Relaxed structures: Fm-3m CaSe(100) on Pm-3m BaSnO3(100)

5 cells of CaSe(100) on 5 of BaSnO3(100), with [03-1] along [012]; the film is strained by −1.5% and −1.5% in the plane and +0.7% along its normal. The learned potential PET-MAD placed the film on the substrate, for up to three pairs of terminations. DFT then relaxed up to 6 Å on each side of the interface, with the rest of the substrate held and the rest of the film rigid, and the same atoms of each slab alone.

The interface (25 Ba, 35 Ca, 75 O, 35 Se and 25 Sn atoms), relaxed in r2SCAN+rVV10:
195
Lattice="4.1233 8.2465 0 -8.2465 4.1233 0 0 0 53.76" pbc="T T F"
O -2.065 2.06 7.24
O -6.188 6.183 7.24
O -2.065 6.183 7.24
O 2.059 6.183 7.24
O -2.065 10.307 7.24
Ba -8.245 4.122 7.364
Ba -4.122 4.122 7.364
Ba 0.001 4.122 7.364
Ba -4.122 8.245 7.364
Ba 0.001 8.245 7.364
Sn -2.063 2.059 9.279
O 0 2.06 9.3
O -6.184 4.122 9.301
O -2.061 4.122 9.301
Sn -6.186 6.183 9.279
O -4.123 6.183 9.3
Sn -2.063 6.183 9.279
O 0 6.183 9.3
Sn 2.061 6.183 9.279
O -6.184 8.245 9.301
O -2.061 8.245 9.301
O 2.062 8.245 9.301
O -4.123 10.307 9.3
Sn -2.063 10.306 9.279
O 0 10.307 9.3
O -2.063 2.062 11.35
Ba -4.126 4.12 11.379
Ba -0.003 4.12 11.379
O -6.186 6.185 11.35
O -2.063 6.185 11.35
O 2.061 6.185 11.35
Ba -4.126 8.244 11.379
Ba -0.002 8.244 11.379
Ba 4.121 8.244 11.379
O -2.063 10.309 11.35
O -4.123 2.062 13.413
Sn -2.062 2.062 13.413
O 0 2.062 13.413
O -6.185 4.123 13.413
O -2.062 4.123 13.413
O 2.062 4.123 13.413
Sn -6.185 6.185 13.413
O -4.123 6.185 13.413
Sn -2.062 6.185 13.413
O 0 6.185 13.413
Sn 2.062 6.185 13.413
O -2.062 8.247 13.413
O 2.062 8.246 13.413
O -4.123 10.308 13.413
Sn -2.062 10.308 13.413
Ba 0 0 15.475
O -2.062 2.062 15.475
Ba -4.123 4.123 15.475
Ba 0 4.123 15.475
O -6.185 6.185 15.475
O -2.062 6.185 15.475
O 2.062 6.185 15.475
Ba -4.123 8.246 15.475
Ba 0 8.246 15.475
O -2.062 10.308 15.475
O -4.123 2.062 17.536
Sn -2.062 2.062 17.536
O 0 2.062 17.536
O -6.185 4.123 17.536
O -2.062 4.123 17.536
O 2.062 4.123 17.536
Sn -6.185 6.185 17.536
O -4.123 6.185 17.536
Sn -2.062 6.185 17.536
O 0 6.185 17.536
Sn 2.062 6.185 17.536
O -2.062 8.247 17.536
O 2.062 8.246 17.536
O -4.123 10.308 17.536
Sn -2.062 10.308 17.536
Ba 0 0 19.598
O -2.062 2.062 19.598
Ba -4.123 4.123 19.598
Ba 0 4.123 19.598
O -6.185 6.185 19.598
O -2.062 6.185 19.598
O 2.062 6.185 19.598
Ba -4.123 8.246 19.598
Ba 0 8.246 19.598
O -2.062 10.308 19.598
Sn -2.062 2.062 21.601
O 0.021 2.055 21.636
O -2.054 4.144 21.637
O -4.133 6.193 21.642
O -2.069 8.237 21.642
O 2.055 8.226 21.636
O -6.176 8.256 21.642
O -4.114 10.3 21.642
O -0.02 10.315 21.637
O -6.185 4.123 21.715
Sn -6.18 6.199 21.67
Sn -2.076 6.189 21.67
O 0 6.185 21.715
Sn 2.076 6.18 21.67
Sn -2.066 10.293 21.67
O -2.06 2.06 23.553
Ba -4.155 4.153 23.718
Ba 0.031 4.155 23.719
Ba -0.029 8.214 23.719
Ba -4.091 12.34 23.719
O 2.199 6.085 23.776
O -6.085 6.322 23.776
O -2.199 6.285 23.775
Ba -4.123 8.246 23.833
O -2.162 10.17 23.775
Sn -2.061 2.062 25.5
O -0.045 2.089 25.491
O -2.089 4.078 25.487
O 2.09 8.292 25.491
O 0.046 10.281 25.488
O -6.184 4.123 25.604
O 0.001 6.184 25.604
Sn -2.048 6.088 25.823
Sn -6.281 6.171 25.825
Sn 2.049 6.281 25.825
Sn -1.964 10.32 25.824
O 1.93 4.176 26.142
O -4.176 6.051 26.141
O -1.928 8.192 26.141
O -4.069 10.44 26.142
Ca 1.318 4.422 28.434
Ca -4.423 5.435 28.433
Ca -1.313 7.941 28.433
Ca -3.819 11.051 28.435
Se -5.013 2.517 28.502
Se -1.601 5.012 28.502
Se -7.351 5.723 28.503
Se 1.606 7.35 28.503
Ca -2.058 2.058 28.77
Se -4.12 8.243 28.832
Se -2.058 2.058 31.535
Se 1.206 4.508 31.536
Se -4.508 5.322 31.536
Se -1.199 7.854 31.536
Se -3.732 11.164 31.536
Ca -1.641 5.004 31.552
Ca -7.359 5.763 31.553
Ca 1.647 7.359 31.553
Ca -4.12 8.242 31.598
Ca -0.881 10.722 31.552
Ca -2.058 2.058 34.515
Ca 1.24 4.532 34.515
Se -1.646 4.944 34.515
Ca -4.532 5.356 34.515
Se -7.419 5.769 34.515
Se 1.653 7.418 34.515
Ca -1.234 7.83 34.515
Se -4.12 8.243 34.515
Se -0.821 10.717 34.515
Ca -3.708 11.129 34.515
Se -2.058 2.058 37.496
Se 1.24 4.532 37.496
Ca -1.646 4.944 37.496
Se -4.532 5.356 37.496
Ca -7.419 5.769 37.496
Ca 1.653 7.418 37.496
Se -1.234 7.83 37.496
Ca -4.12 8.243 37.496
Ca -0.821 10.717 37.496
Se -3.708 11.129 37.496
Ca -2.058 2.058 40.478
Ca 1.24 4.532 40.478
Se -1.646 4.944 40.478
Ca -4.532 5.356 40.478
Se -7.419 5.769 40.478
Se 1.653 7.418 40.478
Ca -1.234 7.83 40.478
Se -4.12 8.243 40.478
Se -0.821 10.717 40.478
Ca -3.708 11.129 40.478
Se -2.055 2.059 43.43
Se 1.243 4.533 43.43
Se -4.529 5.358 43.43
Se -1.231 7.832 43.43
Se -3.705 11.13 43.43
Ca -4.938 2.473 43.468
Ca -1.64 4.947 43.468
Ca -7.412 5.771 43.468
Ca 1.659 7.42 43.468
Ca -4.114 8.245 43.468
Ca -2.054 2.059 46.339
Ca 1.245 4.534 46.339
Ca -4.528 5.358 46.339
Ca -1.229 7.832 46.339
Ca -3.703 11.131 46.339
Se -4.94 2.472 46.459
Se -1.641 4.946 46.459
Se -7.414 5.771 46.459
Se 1.658 7.42 46.459
Se -4.115 8.245 46.459

The strained slab of Fm-3m CaSe(100) alone (35 Ca and 35 Se atoms), relaxed in r2SCAN+rVV10:
70
Lattice="4.1233 8.2465 0 -8.2465 4.1233 0 0 0 32" pbc="T T F"
Se -4.939 2.47 7.04
Se -1.641 4.945 7.041
Se -7.413 5.77 7.04
Se 1.658 7.418 7.041
Se -4.114 8.243 7.041
Ca -2.053 2.058 7.16
Ca 1.247 4.532 7.159
Ca -4.527 5.356 7.16
Ca -1.228 7.83 7.159
Ca -3.702 11.13 7.158
Ca -1.642 4.943 10.024
Ca -7.414 5.768 10.024
Ca 1.658 7.416 10.024
Ca -4.115 8.242 10.023
Ca -0.817 10.715 10.024
Se -2.055 2.057 10.066
Se 1.245 4.53 10.066
Se -4.529 5.356 10.066
Se -1.23 7.83 10.066
Se -3.704 11.129 10.066
Ca -2.056 2.057 13.016
Ca 1.243 4.531 13.016
Se -1.644 4.943 13.016
Ca -4.53 5.355 13.016
Se -7.416 5.768 13.016
Se 1.655 7.417 13.016
Ca -1.231 7.829 13.016
Se -4.117 8.242 13.016
Se -0.819 10.716 13.016
Ca -3.705 11.128 13.016
Se -2.056 2.057 15.997
Se 1.243 4.531 15.997
Ca -1.644 4.943 15.997
Se -4.53 5.355 15.997
Ca -7.416 5.768 15.997
Ca 1.655 7.417 15.997
Se -1.231 7.829 15.997
Ca -4.117 8.242 15.997
Ca -0.819 10.716 15.997
Se -3.705 11.128 15.997
Ca -2.056 2.057 18.979
Ca 1.243 4.531 18.979
Se -1.644 4.943 18.979
Ca -4.53 5.355 18.979
Se -7.416 5.768 18.979
Se 1.655 7.417 18.979
Ca -1.231 7.829 18.979
Se -4.117 8.242 18.979
Se -0.819 10.716 18.979
Ca -3.705 11.128 18.979
Se -2.053 2.058 21.931
Se 1.246 4.532 21.931
Se -4.527 5.357 21.931
Se -1.228 7.831 21.931
Se -3.703 11.13 21.931
Ca -4.936 2.472 21.969
Ca -1.637 4.946 21.969
Ca -7.41 5.77 21.969
Ca 1.661 7.42 21.969
Ca -4.111 8.244 21.969
Ca -2.051 2.059 24.84
Ca 1.247 4.533 24.84
Ca -4.525 5.357 24.84
Ca -1.227 7.831 24.84
Ca -3.7 11.13 24.84
Se -4.937 2.471 24.96
Se -1.639 4.945 24.96
Se -7.411 5.77 24.96
Se 1.66 7.419 24.96
Se -4.113 8.244 24.96

The interface (25 Ba, 35 Ca, 75 O, 35 Se and 25 Sn atoms), relaxed in r2SCAN+rVV10:
195
Lattice="4.1233 8.2465 0 -8.2465 4.1233 0 0 0 53.76" pbc="T T F"
Sn -2.063 2.06 7.145
O -0.001 2.059 7.126
O -6.182 4.122 7.126
O -2.059 4.122 7.126
Sn -6.187 6.184 7.145
O -4.124 6.182 7.126
Sn -2.063 6.184 7.145
O -0.001 6.182 7.126
Sn 2.06 6.184 7.145
O -6.182 8.245 7.126
O -2.059 8.245 7.126
O 2.064 8.245 7.126
O -4.124 10.306 7.126
Sn -2.063 10.307 7.145
O -0.001 10.306 7.126
Ba -4.125 4.12 9.118
Ba -0.002 4.12 9.118
Ba -4.125 8.243 9.118
Ba -0.002 8.243 9.118
Ba 4.122 8.243 9.118
O -2.062 2.061 9.171
O -6.185 6.184 9.171
O -2.062 6.184 9.171
O 2.062 6.184 9.171
O -2.062 10.307 9.171
O -4.123 2.061 11.227
Sn -2.061 2.06 11.233
O 0.001 2.061 11.227
O -6.183 4.122 11.228
O -2.059 4.122 11.228
Sn -6.184 6.183 11.233
O -4.123 6.184 11.227
Sn -2.061 6.183 11.233
O 0.001 6.184 11.227
Sn 2.062 6.183 11.233
O -6.183 8.245 11.228
O -2.059 8.245 11.228
O 2.064 8.245 11.228
O -4.122 10.308 11.227
Sn -2.061 10.306 11.233
Ba 0 0 13.288
O -2.062 2.062 13.288
Ba -4.123 4.123 13.288
Ba 0 4.123 13.288
O -6.185 6.185 13.288
O -2.062 6.185 13.288
O 2.062 6.185 13.288
Ba -4.123 8.246 13.288
Ba 0 8.246 13.288
O -2.062 10.308 13.288
O -4.123 2.062 15.349
Sn -2.062 2.062 15.349
O 0 2.062 15.349
O -6.185 4.123 15.349
O -2.062 4.123 15.349
O 2.062 4.123 15.349
Sn -6.185 6.185 15.349
O -4.123 6.185 15.349
Sn -2.062 6.185 15.349
O 0 6.185 15.349
Sn 2.062 6.185 15.349
O -2.062 8.247 15.349
O 2.062 8.246 15.349
O -4.123 10.308 15.349
Sn -2.062 10.308 15.349
Ba 0 0 17.411
O -2.062 2.062 17.411
Ba -4.123 4.123 17.411
Ba 0 4.123 17.411
O -6.185 6.185 17.411
O -2.062 6.185 17.411
O 2.062 6.185 17.411
Ba -4.123 8.246 17.411
Ba 0 8.246 17.411
O -2.062 10.308 17.411
O -4.123 2.062 19.473
Sn -2.062 2.062 19.473
O 0 2.062 19.473
O -6.185 4.123 19.473
O -2.062 4.123 19.473
O 2.062 4.123 19.473
Sn -6.185 6.185 19.473
O -4.123 6.185 19.473
Sn -2.062 6.185 19.473
O 0 6.185 19.473
Sn 2.062 6.185 19.473
O -2.062 8.247 19.473
O 2.062 8.246 19.473
O -4.123 10.308 19.473
Sn -2.062 10.308 19.473
Ba 0 0 21.503
Ba -4.123 4.111 21.516
Ba -0.017 4.116 21.502
O -6.191 6.127 21.509
O -2.063 6.184 21.528
O 2.07 6.242 21.509
Ba -4.106 8.253 21.502
Ba -0.001 8.258 21.516
O -2.12 2.061 21.558
O -2.003 10.311 21.558
O -6.183 8.246 23.401
O -0.007 2.032 23.528
O -4.108 6.179 23.517
O -0.014 6.188 23.509
O -4.116 10.338 23.527
O -6.142 4.113 23.625
O -2.081 4.09 23.633
Sn -6.182 6.203 23.557
Sn -2.061 6.184 23.595
Sn 2.058 6.167 23.554
O -2.043 8.277 23.628
O 2.02 8.255 23.618
Sn -2.05 2.054 23.675
Sn -2.072 10.313 23.675
O -4.123 2.062 23.825
Ba 0.019 4.169 25.491
O 2.015 6.08 25.548
Ba -4.143 8.201 25.489
Ba -4.122 12.367 25.459
Ba -4.166 4.201 25.55
O -2.057 6.186 25.607
O -6.14 6.293 25.553
Ba 0.042 8.172 25.55
O -1.852 1.981 25.815
O -2.272 10.378 25.815
Ca -1.374 1.715 28.236
Ca -2.75 10.618 28.235
Se -6.597 5.303 28.63
Se 2.474 7.021 28.63
Se -0.001 10.285 28.71
Se -0.827 4.529 28.766
Se -3.297 7.797 28.764
Ca -6.184 8.222 28.919
Ca -3.719 4.963 29.039
Ca -0.405 7.361 29.034
Se -1.26 1.635 31.69
Ca -6.665 5.297 31.666
Ca 2.542 7.025 31.664
Ca 0 10.284 31.732
Se -2.863 10.688 31.691
Ca -0.825 4.461 31.766
Se -3.724 4.945 31.809
Se -0.4 7.377 31.807
Ca -3.298 7.862 31.765
Se -6.185 8.223 31.755
Ca -1.237 1.625 34.708
Se -0.825 4.511 34.708
Ca -3.711 4.923 34.708
Se -6.597 5.335 34.708
Se 2.474 6.985 34.708
Ca -0.412 7.397 34.708
Se -3.299 7.81 34.708
Ca -6.185 8.222 34.708
Se 0 10.284 34.708
Ca -2.886 10.696 34.708
Se -1.237 1.625 37.689
Ca -0.825 4.511 37.689
Se -3.711 4.923 37.689
Ca -6.597 5.335 37.689
Ca 2.474 6.985 37.689
Se -0.412 7.397 37.689
Ca -3.299 7.81 37.689
Se -6.185 8.222 37.689
Ca 0 10.284 37.689
Se -2.886 10.696 37.689
Ca -1.237 1.625 40.671
Se -0.825 4.511 40.671
Ca -3.711 4.923 40.671
Se -6.597 5.335 40.671
Se 2.474 6.985 40.671
Ca -0.412 7.397 40.671
Se -3.299 7.81 40.671
Ca -6.185 8.222 40.671
Se 0 10.284 40.671
Ca -2.886 10.696 40.671
Se -1.234 1.626 43.623
Se -3.708 4.925 43.623
Se -0.41 7.399 43.623
Se -6.182 8.223 43.623
Se -2.884 10.697 43.623
Ca -0.818 4.513 43.661
Ca -6.591 5.338 43.661
Ca 2.48 6.987 43.661
Ca -3.292 7.812 43.661
Ca 0.006 10.286 43.661
Ca -1.232 1.626 46.532
Ca -3.706 4.925 46.532
Ca -0.408 7.399 46.532
Ca -6.18 8.224 46.532
Ca -2.882 10.698 46.532
Se -0.82 4.513 46.652
Se -6.592 5.338 46.652
Se 2.479 6.987 46.652
Se -3.294 7.812 46.652
Se 0.005 10.286 46.652
